Relaxed surfaces of TiO2 (P21/c)

Miller indices refer to the conventional cell with roughly a = 4.8 Å, b = 4.9 Å, c = 5.0 Å, beta = 100.0°. A slab's termination, or an adsorbate's site, needn't be the most stable one. Unless it was free, the lattice is the bulk crystal's, which may come from another functional.

A (001) slab (24 O and 12 Ti atoms), relaxed in r2SCAN with the first 14 atoms held:
36
Lattice="4.8039 0 0 0 4.8664 0 0 0 29.2343" pbc="T T F"
O 1.311 3.611 11.952
O 1.764 1.255 12.316
O 3.506 4.002 12.868
Ti 0.28 0.265 13.2
Ti 2.362 2.699 13.552
O 3.94 1.569 13.883
O 0.879 3.689 14.435
O 1.331 1.178 14.799
O 3.074 3.298 15.351
Ti 4.652 2.168 15.683
Ti 1.929 4.601 16.035
O 3.507 0.865 16.366
O 0.446 3.611 16.918
O 0.899 1.255 17.282
O 2.25 1.42 7.435
O 4.379 3.915 7.685
Ti 1.138 0.316 8.302
Ti 3.36 2.71 8.476
O 4.694 1.46 8.95
O 1.813 3.646 9.278
O 2.098 1.109 9.921
O 3.988 3.338 10.33
Ti 0.701 2.153 10.737
Ti 2.815 4.579 11.056
O 4.343 0.891 11.431
O 2.67 3.975 17.803
Ti 4.198 0.287 18.178
Ti 1.509 2.714 18.498
O 3.025 1.529 18.904
O 0.112 3.758 19.313
O 0.397 1.221 19.956
O 2.32 3.406 20.284
Ti 3.654 2.156 20.758
Ti 1.072 4.551 20.932
O 2.634 0.952 21.549
O 4.763 3.446 21.8

A (101) slab (32 O and 16 Ti atoms), relaxed in r2SCAN:
48
Lattice="4.8664 0 0 0 7.5362 0 0 0 26.3513" pbc="T T F"
O 4.291 2.017 6.744
O 1.419 4.725 7.008
O 3.557 6.667 7.291
Ti 4.726 0.532 7.676
Ti 0.382 3.42 7.657
O 1.514 1.896 7.906
Ti 2.429 5.698 8.31
O 3.622 3.908 8.638
O 1.125 6.923 8.7
O 3.976 1.057 9.28
Ti 2.543 2.354 9.361
O 1.124 3.913 9.436
O 3.69 6.007 10.036
O 1.443 1.377 10.563
Ti 4.517 4.431 10.603
Ti 0.126 7.507 10.745
O 3.246 3.044 11.015
O 1.076 5.994 11.229
O 3.587 0.3 12.013
O 0.758 3.466 12.067
Ti 2.026 2.166 12.333
O 3.728 5.029 12.482
Ti 2.429 6.328 12.569
O 1.078 0.504 12.769
O 3.512 2.385 13.582
Ti 4.862 4.098 13.783
O 1.295 5.397 13.87
Ti 4.459 0.724 14.018
O 1.154 2.59 14.339
O 3.191 6.96 14.284
O 3.509 4.432 15.122
O 0.813 7.382 15.336
Ti 2.559 2.919 15.606
Ti 2.084 5.995 15.748
O 3.876 1.513 15.789
O 1.257 4.419 16.315
O 3.557 6.513 16.915
Ti 0.11 0.535 16.99
O 1.543 1.832 17.072
O 3.559 3.503 17.651
O 1.188 6.518 17.713
Ti 4.862 4.728 18.042
O 3.947 0.993 18.446
Ti 2.293 2.358 18.675
Ti 2.815 7.006 18.694
O 1.124 3.759 19.06
O 3.853 5.701 19.343
O 1.858 0.873 19.607

A (11-1) slab (32 O and 16 Ti atoms), relaxed in r2SCAN:
48
Lattice="6.3386 0 0 2.9854 6.152 0 0 0 25.9473" pbc="T T F"
O 6.108 4.707 7.336
O 4.494 2.446 7.832
O 8.857 5.532 7.757
O 1.619 0.457 8.231
Ti 4.507 4.69 8.218
O 7.347 2.697 8.395
Ti 6.034 1.158 8.477
Ti 2.877 1.908 8.72
Ti 7.393 4.582 8.67
O 4.166 0.502 9.23
O 3.022 3.735 9.372
O 5.598 4.478 9.692
O 6.288 0.954 10.295
O 2.513 1.638 10.683
O 7.676 4.805 10.854
Ti 4.44 0.8 11.167
O 4.606 2.662 11.352
Ti 2.702 3.52 11.396
Ti 5.837 4.171 11.561
O 3.966 5.005 11.633
Ti 1.146 0.689 11.849
O 7.188 2.833 12.138
O 6.04 6.043 12.294
O 5.67 0.577 12.65
O 2.919 3.236 13.297
O 5.534 3.922 13.653
O 1.401 0.98 13.81
Ti 7.442 3.125 14.098
O 7.608 4.96 14.314
Ti 5.737 5.795 14.386
Ti 5.887 0.294 14.551
O 3.982 1.151 14.595
Ti 4.148 3.013 14.78
O 3.897 5.16 15.093
O 6.075 2.176 15.264
O 2.301 2.859 15.652
O 5.976 5.488 16.255
O 5.567 0.078 16.575
O 4.422 3.311 16.717
Ti 5.711 1.905 17.228
Ti 4.18 5.383 17.277
Ti 2.555 2.655 17.47
O 1.241 1.116 17.552
O 6.97 3.356 17.716
Ti 7.066 5.276 17.729
O 4.095 1.367 18.116
O 2.717 4.433 18.191
O 5.466 5.258 18.611

A (110) slab (32 O and 16 Ti atoms), relaxed in r2SCAN:
48
Lattice="5.0407 0 0 -0.8241 6.7882 0 0 0 26.9934" pbc="T T F"
O 1.235 5.608 7.411
O 3.889 5.76 7.373
O 3.654 2.97 7.491
O 1.057 2.353 7.69
Ti 0.954 0.421 7.841
Ti 0.117 4.1 7.929
O 2.57 0.709 8.779
Ti 2.672 5.815 8.84
Ti 2.711 2.655 8.961
O 0 0.324 9.332
O 1.551 4.195 9.327
O 4.066 4.293 9.473
O 3.672 2.221 10.708
O 1.131 2.125 10.839
O 2.645 6.164 10.894
Ti 0.043 3.743 11.116
Ti 0.045 0.554 11.293
O 0.125 5.696 11.388
O 1.675 4.022 12.2
Ti 2.546 2.369 12.324
Ti 1.754 5.962 12.491
O 4.183 3.53 12.688
O 1.447 0.787 12.806
O 3.946 0.745 12.858
O 2.839 5.475 14.135
O 0.298 5.434 14.187
O 2.602 2.69 14.305
Ti -0.009 0.259 14.502
Ti 4.24 3.852 14.67
O 0.069 2.199 14.793
O 1.62 0.524 15.606
Ti 1.7 5.667 15.701
Ti 1.701 2.478 15.877
O 4.14 0.057 16.099
O 0.613 4.096 16.154
O 3.113 4 16.285
O 2.719 1.928 17.52
O 0.193 2.026 17.666
O 1.745 5.897 17.662
Ti 4.074 3.566 18.033
Ti 4.113 0.405 18.154
O 4.215 5.512 18.214
Ti 1.628 2.121 19.064
Ti 0.791 5.8 19.153
O 0.688 3.867 19.304
O 3.131 3.25 19.502
O 2.896 0.461 19.62
O 0.509 0.613 19.582

A (111) slab (32 O and 16 Ti atoms), relaxed in r2SCAN:
48
Lattice="6.8381 0 0 -2.8558 6.3981 0 0 0 24.8182" pbc="T T F"
O 0.712 3.093 7.347
O 4.832 3.81 7.601
O 2.905 1.479 7.685
O 6.296 0.518 7.853
Ti 0.979 1.547 8.273
Ti 4.424 2.037 8.36
Ti -0.066 4.285 8.571
Ti 3.686 5.046 8.595
O 1.7 4.98 8.882
O -1.337 5.818 8.873
O -0.373 2.629 9.427
O 3.65 3.254 9.576
O 4.352 0.943 9.993
O 1.633 1.559 10.189
O 3.592 5.689 10.416
O -0.058 4.781 10.64
Ti 1.652 5.718 10.869
Ti -1.477 6.154 10.961
Ti 3.433 2.28 11.223
Ti 0.268 2.695 11.301
O 2.017 3.644 11.545
O 5.187 2.74 11.712
O 3.103 0.458 12.017
O 0.396 1.071 12.19
O -1.86 5.19 12.629
O 2.271 5.803 12.801
O 0.187 3.521 13.106
O 3.357 2.617 13.273
Ti 5.106 3.565 13.517
Ti 1.941 3.98 13.595
Ti 0.013 0.106 13.857
Ti 3.723 0.543 13.949
O 5.433 1.48 14.178
O 1.782 0.572 14.402
O 3.741 4.701 14.629
O 1.023 5.318 14.825
O 1.724 3.006 15.242
O -1.091 3.631 15.391
O -0.127 0.443 15.945
O 3.674 1.281 15.936
Ti 1.688 1.215 16.224
Ti 5.44 1.976 16.247
Ti 0.951 4.223 16.458
Ti 4.395 4.714 16.545
O -0.922 5.743 16.965
O 2.469 4.781 17.133
O 0.542 2.45 17.217
O 4.662 3.168 17.471
